Relaxed structures from a DFT study of Mg on Al's site at the threading edge (a-type) dislocation in AlN (P63mc)

They can include metastable forms and reference structures, such as a clean host or a free molecule. Learned potentials proposed many of the starting structures, and made any amorphous part.

The defect in the dipole's cell (Al339MgN340, charge +1), relaxed in r2SCAN:
680
Lattice="26.4386 0 -0.0002 1.6211 26.9622 -0.0001 0 0 9.9566" pbc="T T T"
Al 21.067 19.089 0.025
N 8.999 9.058 1.828
N 22.232 16.197 1.845
N 23.613 18.937 1.828
N 22.168 0.15 1.902
N 18.893 0.194 1.897
N 25.459 0.235 1.899
N 2.347 0.405 1.896
N 15.566 0.379 1.897
N 5.669 0.581 1.897
N 12.248 0.575 1.897
N 8.96 0.663 1.899
N 20.552 2.819 1.894
N 23.788 2.822 1.895
N 0.618 2.916 1.896
N 17.302 2.908 1.897
N 3.933 3.083 1.898
N 13.997 3.09 1.898
N 7.293 3.294 1.902
N 10.643 3.303 1.902
N 18.995 5.522 1.892
N 22.176 5.473 1.89
N 25.366 5.506 1.892
N 2.152 5.624 1.897
N 15.787 5.65 1.898
N 5.446 5.838 1.907
N 12.501 5.872 1.908
N 8.994 6.254 1.932
N 20.659 8.186 1.883
N 23.727 8.168 1.882
N 17.617 8.298 1.884
N 26.787 8.251 1.883
N 3.355 8.435 1.88
N 14.633 8.488 1.881
N 6.236 8.723 1.858
N 11.766 8.765 1.856
N 22.205 10.871 1.875
N 25.195 10.909 1.874
N 19.226 10.968 1.877
N 1.707 11.089 1.876
N 16.294 11.172 1.88
N 4.611 11.345 1.873
N 13.389 11.395 1.872
N 7.502 11.609 1.861
N 10.493 11.625 1.86
N 20.742 13.616 1.869
N 23.695 13.561 1.865
N 26.617 13.739 1.871
N 17.846 13.868 1.881
N 3.08 13.997 1.876
N 14.924 14.062 1.877
N 6.004 14.221 1.871
N 11.994 14.248 1.871
N 8.997 14.306 1.869
N 25.115 16.358 1.861
N 19.398 16.564 1.885
N 1.552 16.654 1.876
N 16.459 16.736 1.88
N 4.489 16.862 1.875
N 13.508 16.901 1.876
N 7.484 16.973 1.875
N 10.505 16.985 1.875
N 21.046 19.272 1.897
N 26.375 19.296 1.874
N 18.077 19.391 1.884
N 2.883 19.494 1.878
N 15.093 19.548 1.879
N 5.912 19.619 1.879
N 12.05 19.648 1.88
N 8.981 19.671 1.88
N 24.04 21.765 1.903
N 19.954 22.013 1.875
N 27.373 22.025 1.893
N 16.861 22.14 1.889
N 4.169 22.196 1.889
N 7.365 22.301 1.888
N 10.538 22.327 1.887
N 13.699 22.273 1.887
N 22.134 24.418 1.918
N 25.485 24.5 1.904
N 18.752 24.633 1.898
N 2.393 24.699 1.896
N 15.437 24.837 1.892
N 5.69 24.866 1.893
N 8.947 24.962 1.893
N 12.182 24.954 1.893
Al 18.914 2.007 2.472
Al 22.168 1.961 2.475
Al 25.436 2.037 2.475
Al 2.304 2.196 2.476
Al 15.617 2.179 2.474
Al 5.639 2.378 2.477
Al 12.29 2.378 2.475
Al 8.969 2.473 2.477
Al 20.576 4.619 2.476
Al 23.776 4.62 2.477
Al 0.56 4.708 2.478
Al 17.368 4.708 2.477
Al 3.83 4.867 2.483
Al 14.109 4.879 2.481
Al 7.176 5.072 2.507
Al 10.754 5.091 2.499
Al 19.104 7.319 2.48
Al 22.188 7.268 2.478
Al 25.282 7.3 2.479
Al 1.916 7.413 2.482
Al 16.054 7.444 2.482
Al 4.921 7.602 2.484
Al 13.072 7.635 2.482
Al 7.757 7.899 2.483
Al 10.26 7.924 2.485
Al 20.689 9.976 2.479
Al 23.711 9.956 2.478
Al 26.722 10.042 2.479
Al 17.7 10.095 2.48
Al 3.241 10.233 2.479
Al 14.764 10.293 2.478
Al 6.143 10.505 2.476
Al 11.865 10.543 2.476
Al 9.002 10.761 2.478
Al 22.206 12.646 2.477
Al 25.201 12.686 2.476
Al 19.23 12.753 2.479
Al 1.702 12.881 2.476
Al 16.321 12.977 2.477
Al 4.609 13.136 2.476
Al 13.404 13.185 2.476
Al 7.52 13.363 2.479
Al 10.484 13.379 2.478
Al 23.714 15.314 2.475
Al 20.725 15.379 2.48
Al 26.633 15.518 2.474
Al 17.864 15.672 2.479
Al 3.084 15.791 2.476
Al 14.934 15.855 2.477
Al 6.016 15.997 2.477
Al 11.986 16.024 2.477
Al 8.998 16.077 2.477
Al 22.236 17.908 2.466
Al 25.088 18.117 2.468
Al 1.477 18.448 2.476
Al 19.495 18.383 2.482
Al 16.536 18.528 2.476
Al 4.434 18.647 2.476
Al 13.545 18.687 2.474
Al 7.461 18.755 2.475
Al 10.51 18.767 2.474
Al 22.731 20.452 2.467
Al 25.845 21.032 2.461
Al 18.374 21.158 2.451
Al 2.615 21.265 2.467
Al 15.239 21.334 2.462
Al 5.799 21.4 2.471
Al 12.103 21.434 2.471
Al 8.959 21.456 2.472
Al 23.843 23.586 2.47
Al 20.388 23.728 2.48
Al 27.216 23.808 2.47
Al 17.034 23.922 2.458
Al 4.083 23.981 2.471
Al 7.339 24.089 2.472
Al 10.56 24.117 2.471
Al 13.779 24.062 2.468
Al 22.147 26.264 2.471
Al 25.45 26.315 2.473
Al 18.811 26.443 2.46
Al 2.341 26.49 2.474
Al 15.489 26.631 2.47
Al 5.661 26.658 2.473
Al 8.948 26.759 2.473
Al 12.207 26.752 2.472
N 7.734 7.823 4.344
N 10.282 7.841 4.343
N 9.004 10.728 4.335
N 23.722 15.29 4.348
N 22.231 17.856 4.323
N 25.075 18.104 4.339
N 18.911 2.031 4.385
N 22.167 1.979 4.386
N 25.439 2.062 4.385
N 2.309 2.228 4.386
N 15.611 2.212 4.385
N 5.649 2.413 4.391
N 12.283 2.409 4.391
N 8.969 2.501 4.392
N 20.577 4.632 4.38
N 23.776 4.634 4.38
N 0.56 4.727 4.382
N 17.369 4.725 4.382
N 3.833 4.894 4.388
N 14.108 4.904 4.388
N 7.213 5.12 4.397
N 10.731 5.13 4.397
N 19.106 7.316 4.372
N 22.188 7.269 4.372
N 25.28 7.301 4.371
N 1.91 7.408 4.37
N 16.063 7.434 4.37
N 4.904 7.581 4.364
N 13.092 7.611 4.363
N 23.713 9.949 4.366
N 20.686 9.966 4.367
N 26.73 10.029 4.366
N 17.692 10.077 4.368
N 3.252 10.212 4.366
N 14.757 10.269 4.368
N 6.152 10.475 4.358
N 11.86 10.512 4.356
N 22.203 12.633 4.361
N 19.214 12.732 4.364
N 25.214 12.67 4.36
N 1.72 12.861 4.364
N 16.308 12.953 4.368
N 4.626 13.112 4.363
N 13.391 13.162 4.364
N 7.531 13.341 4.354
N 10.477 13.356 4.354
N 20.708 15.351 4.356
N 26.644 15.501 4.358
N 17.856 15.649 4.37
N 3.095 15.77 4.365
N 14.927 15.838 4.368
N 6.024 15.98 4.362
N 11.979 16.009 4.363
N 8.999 16.064 4.361
N 19.503 18.349 4.371
N 1.467 18.429 4.366
N 16.548 18.521 4.371
N 4.43 18.637 4.369
N 7.459 18.75 4.369
N 13.547 18.678 4.37
N 10.509 18.762 4.369
N 22.637 20.533 4.385
N 25.808 21.039 4.393
N 18.414 21.172 4.38
N 2.599 21.272 4.384
N 15.25 21.336 4.373
N 5.793 21.409 4.379
N 12.107 21.438 4.376
N 8.958 21.464 4.376
N 23.838 23.598 4.398
N 20.374 23.742 4.401
N 27.211 23.829 4.388
N 17.037 23.948 4.379
N 4.081 24.004 4.384
N 7.339 24.109 4.382
N 10.562 24.134 4.38
N 13.781 24.078 4.381
N 22.139 26.279 4.391
N 25.45 26.339 4.389
N 2.343 26.521 4.386
N 18.805 26.486 4.375
N 5.665 26.688 4.386
N 15.485 26.662 4.385
N 8.951 26.784 4.386
N 12.206 26.776 4.385
Al 5.431 5.842 4.945
Al 12.52 5.873 4.942
Al 8.994 6.282 4.866
Al 18.889 0.228 4.963
Al 22.166 0.174 4.962
Al 25.463 0.265 4.963
Al 2.349 0.435 4.963
Al 15.558 0.418 4.961
Al 5.672 0.604 4.962
Al 12.245 0.598 4.961
Al 8.961 0.68 4.961
Al 20.552 2.839 4.962
Al 23.788 2.842 4.962
Al 0.617 2.94 4.962
Al 17.302 2.932 4.96
Al 3.932 3.108 4.961
Al 13.998 3.114 4.959
Al 7.295 3.317 4.956
Al 10.643 3.323 4.955
Al 19.002 5.531 4.961
Al 22.177 5.483 4.962
Al 25.361 5.518 4.961
Al 2.14 5.635 4.959
Al 15.801 5.657 4.957
Al 20.66 8.183 4.965
Al 23.726 8.167 4.965
Al 26.784 8.247 4.965
Al 17.621 8.289 4.965
Al 3.347 8.424 4.966
Al 14.642 8.474 4.965
Al 6.237 8.702 4.96
Al 11.766 8.741 4.96
Al 9.001 9.012 4.956
Al 22.204 10.859 4.967
Al 25.202 10.897 4.967
Al 19.218 10.951 4.967
Al 1.717 11.073 4.966
Al 16.287 11.152 4.965
Al 4.622 11.326 4.964
Al 13.381 11.376 4.965
Al 7.514 11.587 4.965
Al 10.486 11.603 4.965
Al 23.702 13.54 4.968
Al 20.73 13.592 4.97
Al 26.632 13.72 4.965
Al 17.832 13.842 4.965
Al 3.098 13.976 4.964
Al 14.911 14.042 4.966
Al 6.019 14.203 4.965
Al 11.982 14.232 4.966
Al 8.999 14.294 4.964
Al 22.232 16.161 4.966
Al 25.118 16.34 4.964
Al 19.388 16.524 4.967
Al 1.562 16.631 4.965
Al 16.452 16.721 4.969
Al 4.498 16.846 4.967
Al 13.5 16.887 4.968
Al 7.488 16.965 4.966
Al 10.503 16.977 4.966
Al 23.572 18.919 4.958
Al 21.084 19.133 4.977
Al 26.349 19.273 4.968
Al 18.099 19.38 4.979
Al 2.871 19.483 4.97
Al 15.098 19.541 4.97
Al 5.908 19.616 4.968
Al 12.052 19.644 4.967
Al 8.98 19.671 4.966
Al 24.032 21.779 4.968
Al 27.365 22.04 4.967
Al 4.166 22.211 4.966
Al 16.851 22.158 4.968
Al 7.365 22.312 4.965
Al 10.54 22.336 4.964
Al 13.703 22.279 4.964
Al 22.141 24.454 4.97
Al 25.49 24.532 4.965
Al 2.394 24.728 4.965
Al 18.712 24.714 4.966
Al 5.692 24.889 4.964
Al 15.43 24.862 4.964
Al 8.948 24.979 4.963
Al 12.182 24.969 4.962
Al 19.862 22.109 5.106
N 6.236 8.723 6.837
N 11.766 8.765 6.834
N 8.999 9.058 6.807
N 7.501 11.609 6.839
N 10.493 11.625 6.838
N 20.742 13.614 6.847
N 23.696 13.558 6.842
N 26.617 13.739 6.85
N 6.004 14.221 6.849
N 11.994 14.249 6.849
N 8.997 14.306 6.847
N 22.235 16.19 6.823
N 25.112 16.359 6.839
N 23.604 18.95 6.821
N 18.087 19.392 6.848
N 18.89 0.197 6.88
N 22.167 0.151 6.875
N 25.459 0.235 6.876
N 2.346 0.405 6.875
N 15.562 0.389 6.873
N 5.669 0.581 6.876
N 12.247 0.577 6.876
N 8.96 0.663 6.877
N 20.551 2.82 6.873
N 23.788 2.822 6.872
N 0.617 2.916 6.874
N 17.301 2.91 6.875
N 3.933 3.083 6.877
N 13.995 3.093 6.876
N 7.293 3.294 6.88
N 10.643 3.304 6.88
N 18.995 5.522 6.871
N 22.177 5.473 6.869
N 25.366 5.506 6.87
N 2.152 5.624 6.876
N 15.787 5.651 6.877
N 5.446 5.838 6.885
N 12.5 5.873 6.886
N 8.994 6.254 6.91
N 20.659 8.186 6.861
N 23.727 8.168 6.861
N 17.617 8.298 6.862
N 26.787 8.251 6.861
N 3.355 8.435 6.859
N 14.632 8.488 6.859
N 22.205 10.87 6.853
N 25.196 10.909 6.852
N 19.226 10.968 6.855
N 1.707 11.089 6.855
N 16.294 11.172 6.858
N 4.611 11.345 6.851
N 13.389 11.395 6.851
N 17.846 13.867 6.859
N 3.08 13.997 6.854
N 14.924 14.063 6.854
N 19.398 16.559 6.862
N 1.55 16.654 6.854
N 16.46 16.738 6.856
N 4.488 16.862 6.854
N 13.508 16.902 6.855
N 7.484 16.973 6.853
N 10.505 16.986 6.853
N 21.059 19.246 6.858
N 26.367 19.297 6.85
N 2.879 19.494 6.856
N 5.911 19.618 6.858
N 12.052 19.647 6.858
N 15.096 19.551 6.859
N 8.981 19.671 6.858
N 24.029 21.764 6.889
N 19.991 22 6.905
N 27.368 22.023 6.874
N 16.855 22.144 6.857
N 4.168 22.196 6.868
N 7.365 22.301 6.866
N 10.538 22.327 6.865
N 13.699 22.272 6.864
N 22.141 24.426 6.878
N 25.484 24.5 6.883
N 2.392 24.698 6.874
N 18.725 24.668 6.864
N 15.433 24.84 6.871
N 5.69 24.866 6.872
N 8.946 24.962 6.871
N 12.181 24.954 6.871
Al 22.239 17.896 7.448
Al 22.657 20.472 7.422
Al 25.83 21.033 7.44
Al 2.612 21.265 7.446
Al 5.798 21.4 7.449
Al 12.103 21.434 7.45
Al 8.959 21.456 7.45
Al 23.836 23.588 7.449
Al 27.214 23.807 7.449
Al 17.032 23.926 7.45
Al 4.082 23.98 7.45
Al 7.338 24.089 7.45
Al 13.778 24.061 7.449
Al 18.914 2.01 7.453
Al 22.168 1.962 7.453
Al 25.436 2.037 7.453
Al 2.304 2.195 7.455
Al 15.615 2.183 7.454
Al 5.639 2.378 7.455
Al 12.289 2.379 7.454
Al 8.968 2.473 7.455
Al 20.576 4.62 7.455
Al 23.776 4.62 7.455
Al 0.56 4.708 7.456
Al 17.368 4.709 7.456
Al 3.83 4.867 7.461
Al 14.108 4.881 7.459
Al 7.176 5.072 7.485
Al 10.753 5.091 7.478
Al 19.104 7.319 7.458
Al 22.188 7.268 7.457
Al 25.282 7.3 7.458
Al 1.916 7.413 7.461
Al 16.054 7.444 7.46
Al 4.921 7.602 7.462
Al 13.072 7.636 7.46
Al 7.757 7.899 7.461
Al 10.26 7.924 7.463
Al 20.689 9.976 7.457
Al 23.711 9.956 7.456
Al 26.722 10.042 7.457
Al 17.7 10.095 7.458
Al 3.241 10.233 7.457
Al 14.764 10.293 7.456
Al 6.143 10.505 7.454
Al 11.865 10.543 7.454
Al 9.002 10.761 7.457
Al 22.206 12.644 7.455
Al 25.201 12.685 7.455
Al 19.229 12.752 7.457
Al 1.702 12.881 7.454
Al 16.321 12.977 7.455
Al 4.609 13.137 7.454
Al 13.404 13.186 7.454
Al 7.52 13.363 7.457
Al 10.483 13.379 7.457
Al 23.715 15.309 7.453
Al 20.724 15.376 7.458
Al 26.632 15.519 7.453
Al 17.863 15.671 7.456
Al 3.083 15.791 7.454
Al 14.935 15.856 7.455
Al 6.015 15.997 7.455
Al 11.986 16.025 7.455
Al 8.998 16.078 7.455
Al 25.082 18.117 7.45
Al 1.473 18.447 7.454
Al 19.499 18.375 7.457
Al 16.543 18.53 7.458
Al 4.432 18.647 7.454
Al 13.547 18.688 7.454
Al 7.46 18.755 7.453
Al 10.51 18.767 7.453
Al 18.377 21.162 7.468
Al 15.24 21.337 7.454
Al 20.375 23.749 7.462
Al 10.56 24.117 7.45
Al 22.148 26.266 7.454
Al 25.449 26.316 7.45
Al 2.34 26.489 7.452
Al 18.803 26.453 7.46
Al 15.488 26.634 7.45
Al 5.661 26.657 7.451
Al 8.948 26.759 7.451
Al 12.207 26.752 7.451
N 25.281 7.302 9.349
N 1.91 7.409 9.348
N 16.062 7.434 9.349
N 4.904 7.581 9.342
N 13.091 7.61 9.342
N 7.734 7.823 9.322
N 10.282 7.841 9.321
N 23.713 9.949 9.344
N 20.686 9.966 9.345
N 26.73 10.03 9.344
N 17.692 10.077 9.346
N 3.252 10.212 9.344
N 14.756 10.268 9.346
N 6.151 10.476 9.336
N 11.86 10.511 9.335
N 9.004 10.727 9.313
N 22.203 12.632 9.339
N 19.213 12.73 9.342
N 25.214 12.67 9.338
N 1.719 12.861 9.342
N 16.306 12.95 9.346
N 4.625 13.113 9.341
N 13.389 13.16 9.342
N 7.53 13.341 9.332
N 10.476 13.356 9.332
N 20.708 15.349 9.334
N 23.722 15.289 9.326
N 26.641 15.504 9.337
N 17.851 15.642 9.348
N 3.094 15.771 9.343
N 14.922 15.832 9.346
N 6.024 15.981 9.341
N 11.978 16.008 9.341
N 8.998 16.064 9.339
N 22.23 17.853 9.303
N 25.067 18.109 9.317
N 1.463 18.43 9.344
N 4.428 18.637 9.347
N 7.458 18.75 9.347
N 13.543 18.677 9.348
N 10.508 18.762 9.347
N 18.332 21.111 9.332
N 20.416 23.876 9.335
N 18.91 2.033 9.364
N 22.174 1.989 9.364
N 25.441 2.063 9.363
N 2.309 2.228 9.364
N 15.61 2.21 9.365
N 5.649 2.413 9.369
N 12.283 2.408 9.369
N 8.969 2.501 9.37
N 20.577 4.633 9.359
N 23.778 4.637 9.358
N 0.561 4.728 9.36
N 17.368 4.724 9.361
N 3.833 4.894 9.366
N 14.107 4.903 9.367
N 7.213 5.12 9.376
N 10.731 5.13 9.375
N 19.106 7.316 9.35
N 22.188 7.27 9.35
N 19.493 18.333 9.35
N 16.536 18.501 9.35
N 22.567 20.561 9.365
N 25.794 21.038 9.372
N 2.596 21.272 9.362
N 15.24 21.34 9.359
N 5.792 21.409 9.357
N 12.104 21.439 9.355
N 8.957 21.464 9.354
N 23.834 23.609 9.378
N 27.209 23.83 9.366
N 17.047 23.943 9.364
N 4.08 24.003 9.362
N 7.339 24.109 9.36
N 10.562 24.134 9.359
N 13.782 24.079 9.36
N 22.163 26.313 9.372
N 25.454 26.343 9.367
N 2.344 26.521 9.364
N 18.798 26.483 9.37
N 5.665 26.688 9.364
N 15.485 26.66 9.364
N 8.951 26.785 9.364
N 12.206 26.776 9.364
Al 8.994 6.282 9.845
Mg 20.191 21.919 9.78
Al 18.889 0.223 9.933
Al 22.174 0.186 9.941
Al 25.464 0.267 9.94
Al 2.349 0.435 9.941
Al 15.561 0.41 9.939
Al 5.672 0.604 9.94
Al 12.247 0.595 9.938
Al 8.961 0.679 9.939
Al 20.553 2.839 9.939
Al 23.791 2.847 9.94
Al 0.618 2.941 9.94
Al 17.302 2.93 9.938
Al 3.932 3.108 9.939
Al 13.998 3.112 9.938
Al 7.295 3.317 9.934
Al 10.643 3.322 9.933
Al 19.001 5.531 9.939
Al 22.178 5.484 9.94
Al 25.362 5.519 9.939
Al 2.141 5.636 9.937
Al 15.801 5.657 9.935
Al 5.431 5.842 9.923
Al 12.52 5.872 9.92
Al 20.66 8.182 9.943
Al 23.726 8.167 9.943
Al 26.784 8.247 9.943
Al 17.621 8.289 9.943
Al 3.347 8.424 9.944
Al 14.642 8.473 9.943
Al 6.237 8.702 9.939
Al 11.766 8.74 9.938
Al 9.001 9.012 9.935
Al 22.204 10.859 9.946
Al 25.202 10.897 9.945
Al 19.218 10.95 9.946
Al 1.717 11.073 9.944
Al 16.286 11.151 9.943
Al 4.622 11.326 9.943
Al 13.381 11.375 9.943
Al 7.513 11.587 9.943
Al 10.485 11.603 9.943
Al 23.702 13.539 9.947
Al 20.73 13.59 9.948
Al 26.631 13.722 9.943
Al 17.83 13.838 9.944
Al 3.097 13.976 9.943
Al 14.909 14.039 9.944
Al 6.019 14.203 9.943
Al 11.982 14.231 9.944
Al 8.999 14.294 9.943
Al 22.232 16.157 9.946
Al 25.115 16.343 9.944
Al 19.381 16.515 9.946
Al 1.561 16.632 9.944
Al 16.447 16.713 9.948
Al 4.497 16.846 9.945
Al 13.499 16.887 9.945
Al 7.488 16.965 9.944
Al 10.502 16.977 9.944
Al 23.562 18.935 9.925
Al 26.344 19.273 9.95
Al 18.082 19.382 9.949
Al 2.868 19.483 9.949
Al 15.097 19.541 9.943
Al 5.907 19.616 9.946
Al 12.051 19.645 9.944
Al 8.979 19.671 9.944
Al 24.019 21.79 9.937
Al 27.36 22.04 9.943
Al 16.888 22.136 9.935
Al 4.164 22.211 9.944
Al 7.364 22.312 9.943
Al 10.539 22.336 9.942
Al 13.703 22.28 9.942
Al 22.12 24.485 9.936
Al 25.487 24.535 9.942
Al 2.393 24.728 9.943
Al 18.77 24.667 9.93
Al 5.692 24.889 9.942
Al 15.442 24.854 9.938
Al 8.948 24.979 9.941
Al 12.184 24.969 9.94
